Relaxed crystal structures

InAlSe2 (C2/c), relaxed in r2SCAN+rVV10:
{"group": "C2/c", "cell": {"a": 10.234, "b": 8.316, "c": 6.137, "beta": 126.61}, "sites": [["In", "4e", 0, 0.4424, 0.25], ["Al", "4e", 0, 0.9925, 0.25], ["Se", "8f", 0.1585, 0.1571, 0.1647]]}

InAlSe2 (Pnma), relaxed in r2SCAN+rVV10:
{"group": "Pnma", "cell": {"a": 6.381, "b": 3.877, "c": 17.465}, "sites": [["In", "4c", 0.1103, 0.75, 0.0653], ["Al", "4c", 0.5506, 0.25, 0.1821], ["Se", "4c", 0.6463, 0.75, 0.1088], ["Se", "4c", 0.1735, 0.25, 0.1887]]}

In2SiSe4 (I222), relaxed in r2SCAN+rVV10:
{"group": "I222", "cell": {"a": 6.437, "b": 7.862, "c": 7.983}, "sites": [["In", "2a", 0, 0, 0], ["In", "2d", 0, 0.5, 0], ["Si", "2b", 0.5, 0, 0], ["Se", "8k", 0.2146, 0.3323, 0.6605]]}
